Relaxed point defects in GeSn2O6 (P321)

Each is one defect in a periodic cell, named by the atoms that it adds and removes. Nearby atoms may have rearranged, and its site needn't be the most stable one. Unless it was free, the lattice is the bulk crystal's, which may come from another functional.

Ge in place of one O atom (Ge10O53Sn18, charge +2), loosely relaxed in r2SCAN:
81
Lattice="8.6134 0 -4.6144 -4.3067 7.4594 -4.6144 4.3067 7.4594 4.6144" pbc="T T T"
Sn 5.592 9.632 -6.999
Sn 1.715 7.476 -6.939
Sn 5.641 5.221 -6.838
O 4.258 4.046 -5.874
O 1.353 9.195 -5.924
O 7.268 9.203 -5.876
O 7.168 4.325 -5.816
O 0.204 6.564 -5.763
O 3.011 6.582 -5.67
O 5.746 6.848 -5.658
O 4.206 9.093 -5.657
Ge 5.244 12.16 -4.91
Sn 2.656 10.136 -4.689
Sn 7.001 2.668 -4.635
Sn 2.746 4.75 -4.619
Sn -1.193 7.453 -4.63
Ge 4.308 7.485 -4.63
Sn 7.457 7.509 -4.619
Sn 7.618 11.955 -4.518
O 7.32 0.866 -3.6
O 4.165 5.914 -3.612
O -2.878 8.124 -3.634
O 5.721 8.153 -3.586
O 3.007 8.389 -3.609
O 4.36 10.988 -3.572
O 1.26 10.885 -3.478
O 8.569 13.396 -3.516
O 2.827 3.107 -3.421
O 8.542 3.315 -3.414
O 5.549 3.428 -3.411
O 7.231 5.832 -3.351
O 0.16 8.374 -3.419
O 1.391 5.697 -3.348
O -1.344 5.803 -3.334
O 8.81 8.284 -3.316
O 7.238 10.4 -3.292
O 5.582 13.184 -3.279
Ge 8.496 4.881 -2.457
Ge 4.268 2.486 -2.365
Ge 0.033 9.923 -2.406
Sn 1.322 12.723 -2.432
Sn 1.266 2.25 -2.323
Ge -0.01 4.973 -2.291
Sn 5.526 5.238 -2.313
Sn 1.717 7.443 -2.338
Sn 10.4 7.389 -2.309
Sn 5.615 9.678 -2.282
Ge 8.643 9.865 -2.245
Ge 4.295 12.484 -2.128
O 0.198 11.457 -1.36
O 2.944 1.651 -1.288
O 4.197 4.052 -1.304
O 7.046 4.33 -1.261
O 10.036 9.148 -1.281
O 1.385 9.174 -1.306
O 2.862 11.744 -1.294
O 1.241 4.034 -1.231
O 0.171 6.548 -1.224
O 7.276 9.077 -1.21
O 5.575 11.472 -1.229
O -0.136 1.572 -1.054
O 8.855 6.47 -1.066
O 11.715 6.538 -1.078
O 3.01 6.561 -1.072
O 4.156 9.052 -1.066
O 5.723 6.793 -1.035
O 1.444 14.19 -1.042
Sn 2.719 4.746 -0.045
Ge 4.284 7.469 -0.03
Sn 7.405 7.489 0.036
Sn 2.695 10.164 -0.003
O 4.146 5.887 0.991
O 5.687 8.116 1.046
O 2.98 8.347 0.99
O 8.785 8.382 1.219
O 1.172 10.904 1.183
O 2.826 3.192 1.303
O 1.387 5.642 1.303
O 7.321 5.825 1.272
O 4.202 10.853 1.267
Ge 4.308 7.461 4.557

Ge in place of one O atom (Ge10O53Sn18, charge +4), loosely relaxed in r2SCAN:
81
Lattice="8.6134 0 -4.6144 -4.3067 7.4594 -4.6144 4.3067 7.4594 4.6144" pbc="T T T"
Sn 5.58 9.562 -7.02
Sn 5.617 5.213 -6.918
Sn 1.76 7.473 -6.941
O 4.271 4.049 -5.886
O 1.379 9.178 -5.91
O 7.243 9.227 -5.882
O 7.168 4.331 -5.819
O 0.221 6.594 -5.764
O 3.027 6.564 -5.678
O 5.736 6.856 -5.722
O 4.223 9.104 -5.625
Sn 7.005 2.659 -4.675
Sn 7.432 7.556 -4.688
Sn 7.274 12.075 -4.668
Ge 4.651 12.354 -4.661
Sn 2.774 4.738 -4.603
Sn -1.175 7.469 -4.614
Ge 4.326 7.454 -4.645
Sn 2.645 10.031 -4.617
O -2.886 8.077 -3.658
O 7.362 0.883 -3.592
O 4.19 5.891 -3.626
O 5.729 8.129 -3.597
O 3.023 8.319 -3.585
O 8.511 13.321 -3.617
O 1.274 10.899 -3.458
O 2.885 3.095 -3.401
O 8.593 3.346 -3.384
O 7.15 5.852 -3.436
O 0.172 8.392 -3.391
O 7.176 10.526 -3.377
O 4.248 10.932 -3.412
O 5.662 3.432 -3.323
O 1.403 5.688 -3.335
O -1.326 5.812 -3.338
O 8.773 8.301 -3.345
O 5.668 13.118 -3.232
Ge 8.489 5 -2.705
Ge 4.311 2.478 -2.351
Ge 0.017 9.947 -2.374
Sn 1.35 12.699 -2.416
Sn 1.288 2.249 -2.305
Ge -0.004 4.963 -2.288
Sn 5.526 5.258 -2.317
Sn 1.711 7.429 -2.3
Sn 10.373 7.45 -2.319
Sn 5.595 9.675 -2.325
Ge 8.625 9.931 -2.332
Ge 4.335 12.458 -1.959
O 0.058 11.512 -1.353
O 2.979 1.652 -1.287
O 4.309 4.033 -1.262
O 7.266 9.13 -1.288
O 1.386 9.199 -1.301
O 9.972 9.151 -1.271
O 1.263 4.027 -1.21
O 7.463 4.316 -1.172
O 8.755 6.444 -1.167
O 0.181 6.533 -1.189
O 5.589 11.429 -1.159
O 2.833 11.792 -1.224
O -0.149 1.535 -1.074
O 3.04 6.524 -1.07
O 4.173 9.024 -1.062
O 1.456 14.212 -1.098
O 11.596 6.526 -1.035
O 5.77 6.747 -1.007
Sn 2.774 4.709 -0.051
Ge 4.296 7.447 -0.026
Sn 7.393 7.615 0.016
Sn 2.717 10.142 0.011
O 4.175 5.875 1.008
O 5.704 8.118 1.044
O 2.99 8.32 0.989
O 7.47 5.77 1.167
O 8.833 8.376 1.203
O 1.24 10.866 1.206
O 2.809 3.155 1.28
O 1.441 5.639 1.344
O 4.228 10.84 1.277
Ge 4.306 7.417 4.54

Ge in place of one O atom (Ge10O53Sn18, charge +6), loosely relaxed in r2SCAN:
81
Lattice="8.6134 0 -4.6144 -4.3067 7.4594 -4.6144 4.3067 7.4594 4.6144" pbc="T T T"
Sn 1.788 7.433 -7.005
Sn 5.576 9.534 -7.027
Sn 5.691 5.216 -6.855
O 4.257 4.052 -5.933
O 1.378 9.127 -5.947
O 7.238 9.205 -5.897
O 7.206 4.321 -5.813
O 0.261 6.563 -5.827
O 3.012 6.554 -5.694
O 5.757 6.884 -5.73
O 4.228 9.115 -5.612
Sn 7.002 2.662 -4.666
Ge 4.33 7.456 -4.671
Sn 7.451 7.561 -4.686
Sn 2.801 4.726 -4.599
Sn -1.14 7.474 -4.628
Sn 2.587 9.969 -4.622
Sn 7.514 12.146 -4.441
O 4.201 5.89 -3.664
O -2.845 8.122 -3.717
O 7.392 0.902 -3.594
O 5.729 8.11 -3.595
O 3.048 8.312 -3.57
O 5.717 13.007 -3.473
O 8.603 13.458 -3.485
O 2.902 3.055 -3.432
O 8.597 3.345 -3.377
O 1.421 5.684 -3.357
O 7.136 5.853 -3.435
O 0.212 8.392 -3.419
O 7.142 10.495 -3.447
O 1.268 10.906 -3.439
O 4.198 10.983 -3.44
O 5.666 3.444 -3.321
O -1.296 5.819 -3.35
O 8.784 8.281 -3.32
Ge 8.484 5.006 -2.739
Ge 4.33 2.473 -2.358
Sn 5.552 9.659 -2.372
Ge -0.003 9.929 -2.372
Sn 1.278 12.693 -2.385
Sn 1.288 2.265 -2.299
Ge 0.027 4.967 -2.304
Sn 5.5 5.287 -2.323
Sn 1.723 7.424 -2.293
Sn 10.407 7.424 -2.287
Ge 8.632 9.917 -2.347
Ge 4.307 12.382 -1.817
O -0.026 11.516 -1.353
O 2.997 1.623 -1.325
O 4.332 4.021 -1.26
O 9.979 9.149 -1.283
O 1.365 9.195 -1.292
O 7.242 9.175 -1.339
O 1.282 4.027 -1.22
O 7.515 4.268 -1.153
O 8.749 6.378 -1.154
O 0.2 6.523 -1.185
O 5.633 11.405 -1.196
O 2.778 11.766 -1.195
O -0.176 1.531 -1.11
O 3.074 6.499 -1.099
O 4.162 9.031 -1.066
O 1.461 14.198 -1.087
O 11.609 6.469 -0.961
O 5.799 6.745 -0.978
Sn 2.788 4.693 -0.047
Ge 4.286 7.442 -0.035
Sn 7.34 7.771 0.025
Sn 2.691 10.107 0.04
Ge 8.535 5.086 0.136
O 4.15 5.887 1.016
O 2.969 8.295 0.981
O 5.66 8.144 1.053
O 8.868 8.359 1.162
O 1.179 10.914 1.164
O 2.806 3.136 1.271
O 7.386 5.894 1.257
O 4.225 10.844 1.261
O 1.462 5.617 1.386
Ge 4.343 7.463 4.529

Ge in place of one O atom (Ge10O53Sn18, charge +3, atomic moments summing to 0.8 μB), loosely relaxed in r2SCAN:
81
Lattice="8.6134 0 -4.6144 -4.3067 7.4594 -4.6144 4.3067 7.4594 4.6144" pbc="T T T"
Sn 5.598 9.606 -7.008
Sn 1.734 7.475 -6.936
Sn 5.643 5.221 -6.833
O 4.257 4.042 -5.877
O 1.363 9.192 -5.927
O 7.27 9.227 -5.88
O 7.172 4.319 -5.813
O 0.218 6.565 -5.77
O 3.017 6.579 -5.668
O 5.743 6.869 -5.679
O 4.221 9.109 -5.645
Ge 5.132 12.207 -4.837
Sn 7.449 7.546 -4.65
Sn 2.659 10.117 -4.686
Sn 7.007 2.663 -4.638
Sn 2.754 4.749 -4.61
Sn -1.189 7.445 -4.633
Ge 4.314 7.482 -4.626
Sn 7.617 11.972 -4.521
O 7.341 0.879 -3.586
O 4.18 5.907 -3.614
O -2.874 8.116 -3.649
O 5.723 8.158 -3.586
O 3.011 8.381 -3.606
O 1.268 10.894 -3.488
O 4.322 10.989 -3.526
O 8.562 13.397 -3.506
O 2.841 3.1 -3.416
O 8.568 3.336 -3.393
O 5.58 3.428 -3.39
O 7.191 5.855 -3.403
O 0.162 8.372 -3.42
O 1.395 5.694 -3.343
O -1.342 5.801 -3.331
O 8.797 8.282 -3.31
O 7.207 10.428 -3.314
O 5.62 13.151 -3.277
Ge 8.475 4.952 -2.563
Ge 4.279 2.477 -2.369
Ge 0.033 9.928 -2.422
Sn 1.332 12.722 -2.441
Sn 1.269 2.247 -2.319
Ge -0.005 4.972 -2.291
Sn 5.534 5.235 -2.308
Sn 1.715 7.444 -2.332
Sn 10.408 7.403 -2.305
Sn 5.598 9.674 -2.279
Ge 8.634 9.874 -2.257
Ge 4.295 12.471 -2.089
O 0.144 11.481 -1.396
O 2.955 1.636 -1.302
O 4.233 4.04 -1.293
O 7.172 4.343 -1.257
O 10.024 9.146 -1.28
O 1.379 9.187 -1.31
O 2.844 11.757 -1.271
O 1.244 4.028 -1.224
O 0.173 6.548 -1.214
O 7.271 9.08 -1.228
O 5.575 11.464 -1.213
O -0.149 1.552 -1.063
O 8.815 6.413 -1.099
O 3.011 6.549 -1.07
O 4.147 9.043 -1.061
O 11.657 6.508 -1.018
O 5.731 6.773 -1.022
O 1.431 14.183 -1.048
Sn 2.737 4.731 -0.052
Ge 4.278 7.462 -0.03
Sn 7.391 7.51 0.043
Sn 2.692 10.163 0.003
O 4.136 5.891 1.007
O 5.682 8.115 1.046
O 2.975 8.342 0.991
O 8.81 8.371 1.202
O 1.15 10.909 1.168
O 2.821 3.171 1.277
O 1.402 5.638 1.324
O 7.35 5.827 1.272
O 4.201 10.848 1.274
Ge 4.308 7.451 4.562

Ge in place of one O atom (Ge10O53Sn18, charge +5, atomic moments summing to 0.7 μB), loosely relaxed in r2SCAN:
81
Lattice="8.6134 0 -4.6144 -4.3067 7.4594 -4.6144 4.3067 7.4594 4.6144" pbc="T T T"
Sn 1.776 7.461 -6.965
Sn 5.581 9.55 -7.018
Sn 5.653 5.211 -6.892
O 4.265 4.049 -5.908
O 1.375 9.155 -5.922
O 7.242 9.215 -5.886
O 7.186 4.325 -5.817
O 0.24 6.584 -5.796
O 3.023 6.555 -5.687
O 5.745 6.864 -5.727
O 4.217 9.102 -5.626
Sn 6.998 2.656 -4.676
Ge 4.329 7.451 -4.658
Sn 7.44 7.555 -4.691
Sn 2.79 4.731 -4.598
Sn -1.157 7.473 -4.618
Sn 2.617 9.996 -4.617
Sn 7.356 12.127 -4.559
Ge 4.412 12.463 -4.574
O -2.868 8.097 -3.682
O 7.373 0.889 -3.596
O 4.197 5.89 -3.641
O 5.73 8.121 -3.6
O 3.035 8.311 -3.578
O 8.556 13.377 -3.564
O 2.893 3.076 -3.414
O 8.595 3.333 -3.391
O 7.148 5.853 -3.436
O 0.19 8.393 -3.399
O 7.157 10.517 -3.411
O 1.273 10.902 -3.446
O 4.229 10.947 -3.435
O 5.664 3.436 -3.323
O 1.412 5.687 -3.345
O -1.309 5.814 -3.345
O 8.774 8.295 -3.338
O 5.697 13.067 -3.323
Ge 8.487 4.986 -2.735
Ge 4.319 2.479 -2.353
Ge 0.008 9.941 -2.366
Sn 1.322 12.692 -2.396
Sn 1.287 2.256 -2.299
Ge 0.012 4.963 -2.297
Sn 5.519 5.271 -2.318
Sn 1.717 7.427 -2.294
Sn 10.381 7.44 -2.309
Sn 5.574 9.665 -2.349
Ge 8.631 9.93 -2.345
Ge 4.338 12.426 -1.899
O 2.987 1.643 -1.299
O 4.321 4.029 -1.26
O 9.97 9.149 -1.278
O 1.381 9.199 -1.296
O 7.256 9.161 -1.315
O 0.02 11.517 -1.342
O 1.273 4.027 -1.213
O 7.461 4.299 -1.179
O 8.739 6.442 -1.153
O 0.191 6.525 -1.187
O 5.611 11.414 -1.172
O 2.82 11.78 -1.22
O -0.165 1.526 -1.095
O 3.054 6.513 -1.077
O 4.17 9.025 -1.064
O 1.461 14.208 -1.097
O 11.585 6.501 -0.993
O 5.785 6.751 -0.995
Sn 2.785 4.7 -0.049
Ge 4.294 7.443 -0.027
Sn 7.374 7.7 0.017
Sn 2.71 10.127 0.023
O 4.169 5.879 1.017
O 5.69 8.129 1.05
O 2.984 8.308 0.987
O 7.454 5.811 1.186
O 8.849 8.371 1.191
O 1.221 10.885 1.188
O 2.809 3.148 1.28
O 4.229 10.84 1.27
O 1.45 5.625 1.37
Ge 4.325 7.438 4.538

Sn in place of one O atom (Ge9O53Sn19, charge +2), loosely relaxed in r2SCAN:
81
Lattice="8.6134 0 -4.6144 -4.3067 7.4594 -4.6144 4.3067 7.4594 4.6144" pbc="T T T"
Sn 5.54 9.575 -7.007
Sn 5.611 5.218 -6.904
Sn 1.739 7.448 -6.923
O 4.275 4.058 -5.866
O 1.34 9.132 -5.877
O 7.214 9.192 -5.866
O 7.16 4.331 -5.829
O 0.203 6.578 -5.727
O 5.732 6.854 -5.7
O 3.034 6.574 -5.635
O 4.202 9.114 -5.589
Sn 4.67 12.244 -4.954
Sn 6.964 2.631 -4.698
Sn 2.789 4.745 -4.578
Ge 4.334 7.442 -4.598
Sn -1.186 7.468 -4.602
Sn 7.427 7.515 -4.638
Sn 7.304 12.045 -4.631
Sn 2.555 10 -4.55
O 7.316 0.839 -3.614
O 8.591 3.197 -3.61
O 4.26 5.857 -3.592
O -2.903 8.079 -3.642
O 5.733 8.128 -3.562
O 3.01 8.296 -3.553
O 8.514 13.332 -3.602
O 2.869 3.098 -3.384
O 7.265 5.791 -3.421
O 8.769 8.327 -3.351
O 0.15 8.399 -3.37
O 1.197 10.868 -3.391
O 4.226 10.888 -3.353
O 5.643 3.4 -3.336
O 1.403 5.697 -3.328
O -1.341 5.805 -3.341
O 7.191 10.492 -3.322
O 5.651 13.135 -3.182
Ge 8.717 4.846 -2.871
Sn 1.348 12.69 -2.385
Sn 1.276 2.256 -2.288
Ge 4.303 2.478 -2.334
Ge -0.014 4.962 -2.294
Sn 5.656 5.21 -2.266
Sn 1.694 7.425 -2.272
Sn 10.344 7.435 -2.32
Sn 5.599 9.69 -2.282
Ge -0.018 9.942 -2.314
Ge 8.611 9.924 -2.302
Ge 4.328 12.459 -2.011
O 4.296 4.031 -1.281
O 1.37 9.175 -1.266
O 9.974 9.164 -1.291
O 0.124 11.486 -1.276
O 2.954 1.675 -1.245
O 1.277 4.048 -1.229
O 0.137 6.544 -1.229
O 7.259 9.157 -1.226
O 2.844 11.78 -1.203
O -0.175 1.506 -1.113
O 3.075 6.54 -1.106
O 11.647 6.521 -1.107
O 5.586 11.452 -1.131
O 1.454 14.213 -1.073
O 7.056 4.24 -0.985
O 8.804 6.701 -1.038
O 5.776 6.795 -1.021
O 4.164 9.039 -1.044
Sn 2.824 4.723 -0.082
Ge 4.3 7.455 -0.03
Sn 2.705 10.144 0.024
Sn 7.387 7.619 0.068
O 1.477 5.806 1.047
O 4.219 5.868 0.984
O 2.978 8.32 0.987
O 5.685 8.141 1.061
O 1.237 10.87 1.23
O 2.776 3.219 1.349
O 7.398 5.804 1.259
O 8.805 8.396 1.259
O 4.219 10.842 1.286
Ge 4.29 7.416 4.53

Sn in place of one O atom (Ge9O53Sn19, charge +4), loosely relaxed in r2SCAN:
81
Lattice="8.6134 0 -4.6144 -4.3067 7.4594 -4.6144 4.3067 7.4594 4.6144" pbc="T T T"
Sn 5.583 9.592 -7.014
Sn 1.76 7.459 -6.938
Sn 5.648 5.226 -6.845
O 4.263 4.051 -5.884
O 1.361 9.166 -5.927
O 7.256 9.25 -5.888
O 7.179 4.319 -5.81
O 0.219 6.584 -5.762
O 3.034 6.577 -5.659
O 5.736 6.901 -5.718
O 4.224 9.137 -5.613
Sn 4.833 12.196 -4.794
Sn 6.992 2.648 -4.663
Sn 7.433 7.594 -4.688
Sn 2.775 4.748 -4.594
Sn -1.179 7.461 -4.619
Ge 4.326 7.467 -4.622
Sn 2.611 10.023 -4.631
Sn 7.529 12.044 -4.555
O -2.876 8.124 -3.671
O 7.366 0.895 -3.575
O 4.202 5.892 -3.616
O 5.729 8.156 -3.588
O 3.007 8.321 -3.586
O 7.108 5.866 -3.496
O 1.261 10.908 -3.479
O 8.57 13.396 -3.534
O 2.867 3.09 -3.411
O 5.623 3.423 -3.358
O 8.589 3.352 -3.422
O 8.788 8.322 -3.358
O 0.174 8.389 -3.403
O 7.168 10.499 -3.352
O 1.402 5.693 -3.331
O -1.328 5.818 -3.319
O 4.212 10.871 -3.343
O 5.729 13.092 -3.18
Ge 8.458 5.023 -2.799
Ge 4.295 2.462 -2.374
Ge 0.019 9.948 -2.403
Sn 1.375 12.719 -2.44
Sn 1.278 2.245 -2.314
Ge 0.003 4.965 -2.29
Sn 5.535 5.233 -2.299
Sn 1.706 7.433 -2.293
Sn 10.382 7.433 -2.311
Sn 5.58 9.66 -2.273
Ge 8.621 9.913 -2.304
Ge 4.335 12.448 -1.972
O 0.096 11.519 -1.396
O 2.969 1.635 -1.305
O 4.288 4.016 -1.276
O 7.332 4.309 -1.262
O 8.729 6.482 -1.261
O 7.269 9.113 -1.266
O 1.381 9.208 -1.309
O 9.989 9.155 -1.286
O 1.261 4.024 -1.22
O 0.173 6.54 -1.186
O 2.829 11.804 -1.209
O -0.167 1.535 -1.088
O 3.031 6.526 -1.065
O 5.582 11.422 -1.133
O 1.438 14.202 -1.075
O 11.59 6.501 -0.976
O 5.754 6.754 -1.012
O 4.148 9.018 -1.038
Sn 2.778 4.706 -0.064
Ge 4.284 7.445 -0.016
Sn 7.393 7.569 0.02
Sn 2.696 10.153 0.017
O 4.163 5.879 1.018
O 5.701 8.104 1.05
O 2.98 8.325 1.001
O 7.455 5.774 1.196
O 8.836 8.356 1.186
O 1.171 10.913 1.175
O 2.812 3.161 1.268
O 1.437 5.646 1.306
O 4.205 10.84 1.283
Ge 4.311 7.45 4.549

Sn in place of one O atom (Ge9O53Sn19, charge +6), loosely relaxed in r2SCAN:
81
Lattice="8.6134 0 -4.6144 -4.3067 7.4594 -4.6144 4.3067 7.4594 4.6144" pbc="T T T"
Sn 5.545 5.205 -6.896
Sn 1.724 7.402 -6.873
Sn 5.669 9.565 -6.792
O 4.303 3.958 -5.886
O 1.384 9.167 -5.869
O 0.163 6.534 -5.82
O 7.336 9.161 -5.841
O 7.15 4.165 -5.724
O 3.071 6.482 -5.686
O 5.59 11.37 -5.717
O 5.778 6.755 -5.61
O 4.163 9.006 -5.641
Sn 6.664 2.396 -4.687
Sn 2.807 4.658 -4.674
Sn -1.167 7.561 -4.664
Sn 8.604 4.938 -4.621
Ge 4.275 7.402 -4.613
Sn 7.325 7.67 -4.572
Sn 7.147 12.194 -4.55
Sn 2.68 10.097 -4.549
O 4.183 5.842 -3.585
O -2.883 8.169 -3.573
O 2.994 8.296 -3.599
O 8.519 13.373 -3.58
O 7.35 0.909 -3.498
O 5.661 8.097 -3.526
O 8.829 8.285 -3.459
O 5.612 3.439 -3.388
O 1.484 5.744 -3.404
O -1.474 5.834 -3.441
O 7.144 10.499 -3.432
O 1.193 10.924 -3.426
O 2.846 3.133 -3.33
O 7.407 5.797 -3.257
O 0.171 8.324 -3.324
O 4.193 10.842 -3.332
O 5.722 13.126 -3.331
O 9.927 5.44 -3.186
Ge -0.024 5.054 -2.857
Sn 10.394 7.379 -2.393
Ge 8.564 9.891 -2.415
Sn 1.273 2.222 -2.261
Ge 4.332 2.468 -2.333
Sn 5.609 5.251 -2.335
Sn 1.78 7.447 -2.273
Sn 5.542 9.709 -2.279
Ge 0.042 9.945 -2.327
Ge 4.301 12.425 -2.284
Sn 1.33 12.713 -2.25
Ge 8.666 5.073 -1.635
O 9.876 9.049 -1.411
O 2.98 1.713 -1.269
O 4.397 4.025 -1.295
O 7.181 4.194 -1.305
O 0.045 6.458 -1.271
O 7.245 9.081 -1.321
O 1.379 9.169 -1.276
O -0.04 11.524 -1.274
O 5.555 11.478 -1.197
O 2.862 11.802 -1.2
O 1.388 4.031 -1.051
O 8.854 6.685 -1.056
O 4.113 8.974 -1.063
O 1.418 14.347 -1.06
O 11.596 6.575 -1.001
O 5.743 6.724 -0.983
O -0.162 1.67 -0.928
O 2.937 6.49 -0.923
Ge 0.009 0.021 0.011
Sn 3.087 4.604 0.047
Ge 4.297 7.454 -0.001
Sn 2.689 10.139 -0.043
Sn 7.39 7.569 0.089
O 5.687 8.182 1.034
O 3.027 8.365 1.047
O 4.162 5.93 1.13
O 8.878 8.434 1.179
O 1.284 10.866 1.25
O 2.815 3.054 1.278
O 7.285 5.828 1.264
O 4.247 10.823 1.26

Sn in place of one O atom (Ge9O53Sn19, charge +3, atomic moments summing to 0.8 μB), loosely relaxed in r2SCAN:
81
Lattice="8.6134 0 -4.6144 -4.3067 7.4594 -4.6144 4.3067 7.4594 4.6144" pbc="T T T"
Sn 5.561 9.55 -6.989
Sn 5.631 5.219 -6.883
Sn 1.749 7.442 -6.933
O 4.265 4.062 -5.879
O 1.338 9.127 -5.894
O 7.231 9.208 -5.862
O 7.172 4.327 -5.809
O 0.213 6.568 -5.755
O 5.735 6.869 -5.703
O 3.031 6.57 -5.64
O 4.204 9.113 -5.588
Sn 4.653 12.257 -4.889
Sn 6.969 2.635 -4.679
Sn 7.43 7.542 -4.652
Sn 2.783 4.743 -4.579
Ge 4.329 7.444 -4.602
Sn -1.174 7.459 -4.611
Sn 2.555 9.995 -4.578
Sn 7.353 12.077 -4.597
O -2.887 8.089 -3.654
O 7.334 0.855 -3.598
O 4.246 5.863 -3.598
O 5.733 8.129 -3.567
O 3.01 8.301 -3.557
O 8.537 13.354 -3.576
O 8.58 3.235 -3.503
O 2.867 3.09 -3.39
O 7.223 5.814 -3.43
O 8.774 8.336 -3.355
O 0.158 8.394 -3.375
O 1.212 10.879 -3.412
O 5.631 3.405 -3.343
O 1.406 5.693 -3.32
O -1.329 5.808 -3.331
O 7.171 10.507 -3.35
O 4.217 10.883 -3.349
O 5.691 13.104 -3.214
Ge 8.645 4.906 -2.877
Sn 1.354 12.695 -2.394
Sn 1.277 2.251 -2.291
Ge 4.301 2.465 -2.348
Ge -0.004 4.961 -2.286
Sn 5.616 5.214 -2.267
Sn 1.698 7.428 -2.269
Sn 10.351 7.45 -2.306
Sn 5.583 9.677 -2.285
Ge -0.01 9.944 -2.333
Ge 8.61 9.934 -2.314
Ge 4.329 12.441 -2.002
O 2.96 1.655 -1.264
O 4.297 4.015 -1.275
O 1.373 9.189 -1.274
O 7.257 9.163 -1.251
O 9.97 9.171 -1.285
O 0.092 11.503 -1.306
O 1.269 4.034 -1.207
O 0.152 6.538 -1.203
O 2.836 11.786 -1.203
O -0.173 1.519 -1.092
O 7.12 4.23 -1.081
O 3.059 6.529 -1.083
O 11.616 6.514 -1.052
O 8.759 6.658 -1.115
O 5.586 11.441 -1.137
O 1.45 14.211 -1.077
O 5.767 6.784 -1.016
O 4.156 9.031 -1.038
Sn 2.821 4.705 -0.072
Ge 4.293 7.449 -0.02
Sn 7.381 7.628 0.044
Sn 2.704 10.145 0.028
O 4.205 5.867 0.998
O 2.98 8.32 1.001
O 1.479 5.763 1.135
O 5.689 8.13 1.061
O 7.424 5.787 1.227
O 8.817 8.377 1.232
O 1.225 10.886 1.218
O 2.776 3.195 1.335
O 4.218 10.841 1.292
Ge 4.303 7.427 4.54

Sn in place of one O atom (Ge9O53Sn19, charge +5, atomic moments summing to 0.7 μB), loosely relaxed in r2SCAN:
81
Lattice="8.6134 0 -4.6144 -4.3067 7.4594 -4.6144 4.3067 7.4594 4.6144" pbc="T T T"
Sn 1.783 7.455 -6.952
Sn 5.58 9.559 -7.025
Sn 5.672 5.233 -6.834
O 4.253 4.059 -5.914
O 1.362 9.151 -5.933
O 7.244 9.252 -5.888
O 7.189 4.316 -5.81
O 0.241 6.58 -5.78
O 3.034 6.576 -5.658
O 5.743 6.916 -5.728
O 4.231 9.143 -5.603
Sn 6.984 2.642 -4.672
Sn 7.439 7.597 -4.691
Sn 4.62 12.357 -4.682
Sn 2.79 4.742 -4.587
Sn -1.163 7.466 -4.624
Ge 4.331 7.466 -4.628
Sn 2.594 9.991 -4.628
Sn 7.58 12.075 -4.473
O -2.863 8.129 -3.706
O 7.381 0.901 -3.579
O 4.21 5.889 -3.629
O 5.731 8.134 -3.581
O 3.019 8.315 -3.575
O 7.108 5.863 -3.503
O 1.268 10.912 -3.469
O 8.603 13.442 -3.501
O 2.877 3.073 -3.419
O 8.6 3.326 -3.439
O 5.63 3.427 -3.357
O 8.789 8.324 -3.36
O 0.184 8.392 -3.404
O 7.139 10.491 -3.393
O 1.41 5.691 -3.336
O -1.314 5.821 -3.327
O 4.206 10.876 -3.346
O 5.806 13.042 -3.198
Ge 8.456 4.995 -2.849
Ge 4.306 2.463 -2.374
Ge 0.007 9.947 -2.394
Sn 1.36 12.711 -2.431
Sn 1.278 2.251 -2.307
Ge 0.014 4.967 -2.296
Sn 5.532 5.248 -2.306
Sn 1.708 7.432 -2.287
Sn 10.384 7.427 -2.305
Sn 5.561 9.646 -2.294
Ge 8.619 9.918 -2.324
Ge 4.343 12.419 -1.892
O 0.042 11.534 -1.398
O 2.979 1.626 -1.318
O 4.308 4.013 -1.273
O 7.361 4.285 -1.288
O 8.708 6.521 -1.267
O 7.259 9.146 -1.291
O 1.371 9.213 -1.304
O 9.984 9.16 -1.301
O 1.268 4.023 -1.22
O 0.181 6.534 -1.18
O 2.814 11.793 -1.202
O -0.187 1.515 -1.114
O 3.041 6.512 -1.073
O 5.595 11.396 -1.12
O 1.442 14.194 -1.084
O 5.768 6.747 -0.994
O 4.143 9.014 -1.039
O 11.556 6.47 -0.932
Sn 2.789 4.695 -0.064
Ge 4.28 7.439 -0.019
Sn 7.367 7.654 0.023
Sn 2.687 10.136 0.029
O 4.158 5.881 1.025
O 2.968 8.31 0.995
O 5.684 8.114 1.056
O 7.474 5.803 1.202
O 8.856 8.352 1.174
O 1.145 10.935 1.151
O 2.807 3.148 1.262
O 1.448 5.621 1.341
O 4.201 10.837 1.283
Ge 4.319 7.453 4.538
